Relaxed structures: GaSb/In0.1875Al0.75Ga0.0625As0.8125Sb0.1875 on AlAs0.55Sb0.45(001)

Each layer is strained to the substrate's lattice, and an alloy is one quasirandom cell.

Bulk In0.1875Al0.75Ga0.0625As0.8125Sb0.1875, strained in its (001) plane (12 Al, 13 As, 1 Ga, 3 In and 3 Sb atoms), relaxed in r2SCAN+rVV10:
32
Lattice="8.3297 0 0 0 8.3297 0 0 0 11.5368" pbc="T T T"
In 0.095 0.004 0.641
Al 4.074 8.319 0.616
Al 4.14 4.182 0.722
In 0.021 4.164 0.751
As 2.199 4.185 2.217
As 6.131 4.196 2.213
As 2.212 8.313 2.199
Sb 6.144 8.32 2.193
Ga 2.212 2.094 3.534
Al 6.094 2.184 3.626
Al 2.139 6.24 3.606
Al 6.208 6.17 3.708
Sb 0.027 2.025 4.966
As 0.041 6.293 4.958
As 4.124 2.114 5.101
As 4.135 6.214 5.092
Al 4.07 8.322 6.417
Al 4.138 4.171 6.518
Al 0.117 8.218 6.486
In 0.018 4.243 6.6
As 2.12 8.309 7.944
Sb 6.23 8.316 7.927
As 2.21 4.175 8.022
As 6.116 4.177 8.013
Al 2.124 2.088 9.333
Al 6.198 2.163 9.429
Al 2.136 6.236 9.353
Al 6.183 6.167 9.449
As 0.026 2.123 10.641
As 0.024 6.209 10.645
As 4.127 2.106 10.834
As 4.123 6.226 10.836

A superlattice of the two layers (17 Al, 19 As, 26 Ga, 5 In and 29 Sb atoms), relaxed in r2SCAN:
96
Lattice="8.3297 0 0 0 8.3297 0 0 0 36.2259" pbc="T T T"
Ga 4.171 8.322 0.748
Ga 4.139 4.173 0.785
Ga 0.041 4.263 0.822
Ga 0.002 8.218 0.777
Sb 6.246 4.184 2.342
Sb 2.094 8.307 2.341
Sb 6.244 8.309 2.342
Sb 2.099 4.191 2.401
Ga 2.079 2.069 3.91
Ga 6.258 2.083 3.896
Ga 6.229 6.245 3.936
Ga 2.109 6.265 3.962
Sb 0 2.08 5.485
Sb 4.171 2.079 5.478
Sb 4.175 6.251 5.536
Sb 8.327 6.251 5.492
Ga -0.001 0.002 7.064
Ga 4.17 0.015 7.08
Ga 0.001 4.164 7.06
Ga 4.167 4.151 7.076
Sb 2.077 0.005 8.641
Sb 6.256 0.006 8.64
Sb 2.076 4.161 8.642
Sb 6.256 4.161 8.643
Ga 2.072 2.082 10.22
Ga 6.257 2.079 10.215
Ga 2.074 6.249 10.213
Ga 6.256 6.252 10.208
Sb 4.167 2.079 11.768
Sb 8.325 2.076 11.802
Sb 4.168 6.254 11.766
Sb 8.326 6.256 11.801
Ga 4.159 0.001 13.342
Ga 4.177 4.167 13.322
Ga 0.002 0.004 13.395
Ga 8.311 4.163 13.364
Sb 2.105 0.008 14.948
Sb 6.22 0.006 14.938
Sb 2.099 4.162 14.879
Sb 6.223 4.163 14.937
Ga 2.126 2.123 16.492
Ga 6.194 2.082 16.522
Ga 2.103 6.214 16.469
Ga 6.206 6.252 16.507
Sb 0.009 2.108 17.99
Sb 0.006 6.229 17.993
Sb 4.135 6.216 18.102
Sb 4.143 2.121 18.158
In 0.113 0.007 19.746
Al 4.048 8.306 19.671
Al 4.17 4.199 19.804
In 8.313 4.165 19.826
Sb 6.127 8.315 21.248
As 2.192 4.193 21.264
As 6.128 4.204 21.317
As 2.221 8.311 21.291
Ga 2.219 2.107 22.603
Al 6.085 2.173 22.695
Al 2.14 6.233 22.68
Al 6.203 6.184 22.79
Sb 0.025 2.021 24.021
As 0.04 6.294 24.025
As 4.124 2.116 24.172
As 4.132 6.213 24.164
Al 0.118 8.219 25.545
Al 4.067 8.322 25.48
Al 4.139 4.172 25.584
In 0.015 4.238 25.658
As 2.119 8.309 26.998
Sb 6.23 8.317 26.982
As 2.21 4.173 27.078
As 6.115 4.176 27.073
Al 2.126 2.084 28.382
Al 2.137 6.238 28.4
Al 6.195 2.162 28.482
Al 6.181 6.167 28.501
As 0.029 2.121 29.678
As 0.027 6.207 29.681
As 4.124 2.097 29.884
As 4.12 6.23 29.884
In 0.095 0.003 31.205
Al 4.076 8.316 31.214
In 0.038 4.161 31.318
Al 4.13 4.179 31.293
As 6.134 4.192 32.747
As 2.201 4.178 32.807
As 2.195 8.309 32.776
Sb 6.162 8.316 32.777
Ga 2.202 2.076 34.12
Al 6.117 2.201 34.171
Al 2.129 6.245 34.183
Al 6.224 6.142 34.254
As 0.026 6.216 35.547
Sb 0.018 2.098 35.573
As 4.15 2.101 35.627
As 4.157 6.229 35.615
